Relaxed structures: R-3 MgTiO3(01-12) on R-3c Ga2O3(01-12)

1 cell of MgTiO3(01-12) on 1 of Ga2O3(01-12), with [2-1-10] along [2-1-10]; the film is strained by −1.2% and −2.3% in the plane and +1.8% along its normal. The learned potential PET-MAD placed the film on the substrate, for up to three pairs of terminations. DFT then relaxed up to 6 Å on each side of the interface, with the rest of the substrate held and the rest of the film rigid, and the same atoms of each slab alone.

The interface (20 Ga, 10 Mg, 60 O and 10 Ti atoms), relaxed in r2SCAN+rVV10:
100
Lattice="4.9855 0 0 0 5.3197 0 0 0 50.4" pbc="T T F"
O 1.763 0.865 7.464
O 0.734 3.525 7.465
Ga 2.32 2.64 7.889
Ga 0.178 5.299 7.889
O 4.029 1.434 8.453
O 3.454 4.095 8.453
Ga 2.539 0.275 9.265
Ga 4.943 2.933 9.265
O 1.713 2.186 9.697
O 0.785 4.846 9.696
O 3.261 0.429 11.05
O 4.22 3.087 11.049
Ga 2.491 2.326 11.421
Ga 0.003 4.985 11.419
O 0.98 1.133 12.178
O 1.513 3.793 12.178
Ga 0 2.605 12.942
Ga 2.493 5.265 12.942
O 3.249 1.842 13.28
O 4.229 4.502 13.28
O 1.736 0.101 14.707
O 0.756 2.76 14.707
Ga 2.493 1.997 15.045
Ga 0 4.657 15.045
O 4.005 0.809 15.809
O 3.473 3.469 15.809
Ga 0 2.281 16.573
Ga 2.493 4.941 16.573
O 1.736 1.518 16.911
O 0.756 4.178 16.911
O 4.229 2.437 18.338
O 3.249 5.097 18.338
Ga 2.493 1.674 18.676
Ga 0 4.333 18.676
O 0.976 0.483 19.433
O 1.513 3.143 19.438
Ga 4.982 1.952 20.197
Ga 2.492 4.609 20.194
O 3.247 1.192 20.524
O 4.226 3.855 20.548
O 0.747 2.088 21.947
O 1.732 4.78 21.959
Ga 2.473 1.328 22.27
Ga 4.977 4.032 22.31
O 3.437 2.796 23.046
O 3.967 0.171 23.075
Ga 4.942 1.677 23.813
Ga 2.458 4.233 23.831
O 0.711 3.528 24.104
O 1.671 0.889 24.215
O 4.131 1.749 25.607
O 3.121 4.439 25.587
Ti 2.464 0.956 25.949
Mg 4.934 3.684 25.942
O 1.475 2.371 26.697
O 0.931 5.189 26.813
Mg 2.45 3.917 27.527
Ti 4.981 1.277 27.564
O 3.286 0.542 27.812
O 4.271 3.16 27.964
O 0.663 1.391 29.288
O 1.651 4.031 29.415
Mg 2.483 0.616 29.688
Ti 4.96 3.302 29.69
O 3.988 4.687 30.447
O 3.447 2.159 30.543
Mg 4.959 0.909 31.293
Ti 2.476 3.545 31.306
O 0.795 2.818 31.582
O 1.788 0.126 31.702
O 3.162 3.685 33.043
O 4.153 0.99 33.163
Ti 2.473 0.262 33.438
Mg 4.974 2.897 33.452
O 1.496 1.641 34.21
O 0.958 4.449 34.292
Mg 2.466 3.192 35.049
Ti 4.969 0.508 35.063
O 3.288 5.1 35.339
O 4.281 2.408 35.459
O 0.669 0.647 36.8
O 1.66 3.272 36.919
Ti 4.965 2.544 37.195
Mg 2.481 5.18 37.208
O 3.456 1.394 38.041
O 3.989 3.923 37.966
Mg 4.957 0.16 38.794
Ti 2.49 2.78 38.811
O 0.807 2.051 39.089
O 1.773 4.679 39.239
O 3.184 2.89 40.514
O 4.154 0.205 40.66
Mg 0.053 2.223 40.98
Ti 2.38 4.77 40.994
O 1.552 0.916 41.745
O 1.031 3.703 41.9
Ti 4.793 5.236 42.403
Mg 2.601 2.434 42.502
O 3.36 4.258 42.798
O 4.294 1.54 42.95

The strained slab of R-3 MgTiO3(01-12) alone (10 Mg, 30 O and 10 Ti atoms), relaxed in r2SCAN+rVV10:
50
Lattice="4.9855 0 0 0 5.3197 0 0 0 30.72" pbc="T T F"
O 3.13 4.528 6.658
O 4.083 1.819 6.807
Mg 4.835 3.644 7.092
Ti 2.65 0.841 7.203
O 1.425 2.372 7.7
O 0.9 5.154 7.871
Ti 0.077 1.304 8.606
Mg 2.398 3.849 8.623
O 3.288 0.55 8.948
O 4.246 3.186 9.092
O 0.68 1.402 10.365
O 1.645 4.027 10.517
Mg 2.481 0.604 10.812
Ti 4.948 3.298 10.795
O 3.984 4.684 11.566
O 3.448 2.151 11.654
Mg 4.956 0.901 12.402
Ti 2.473 3.537 12.416
O 0.792 2.81 12.692
O 1.785 0.118 12.811
O 3.159 3.676 14.152
O 4.15 0.981 14.272
Ti 2.47 0.254 14.547
Mg 4.971 2.889 14.561
O 1.494 1.632 15.319
O 0.955 4.441 15.401
Ti 4.966 0.5 16.172
Mg 2.464 3.184 16.159
O 3.285 5.092 16.448
O 4.278 2.4 16.568
O 0.666 0.639 17.909
O 1.657 3.264 18.029
Ti 4.963 2.536 18.304
Mg 2.478 5.172 18.318
O 3.986 3.915 19.076
O 3.453 1.385 19.15
Mg 4.954 0.152 19.903
Ti 2.487 2.772 19.92
O 0.804 2.043 20.198
O 1.771 4.671 20.348
O 3.181 2.882 21.623
O 4.152 0.197 21.77
Mg 0.05 2.215 22.09
Ti 2.377 4.762 22.104
O 1.549 0.908 22.854
O 1.028 3.695 23.01
Ti 4.79 5.228 23.513
Mg 2.598 2.426 23.611
O 3.357 4.25 23.907
O 4.291 1.532 24.059
